Relaxed structures from a DFT study of gaseous MnCl; name: manganese monochloride

They can include metastable forms and fragments. An ion may have rearranged or come apart. Learned potentials proposed many of the starting structures.

The neutral form of MnCl (1 Cl and 1 Mn atoms, septet), relaxed in ωB97X-D3(BJ):
2
pbc="F F F"
Mn 0.01 -0.328 -1.07
Cl -0.01 0.328 1.07

The cation of MnCl (1 Cl and 1 Mn atoms, charge +1, sextet), relaxed in ωB97X-D3(BJ):
2
pbc="F F F"
Mn 0.023 -0.324 -0.998
Cl -0.023 0.324 0.998

The anion of MnCl (1 Cl and 1 Mn atoms, charge -1, sextet), relaxed in ωB97X-D3(BJ):
2
pbc="F F F"
Mn 0.026 -0.368 -1.134
Cl -0.026 0.368 1.134
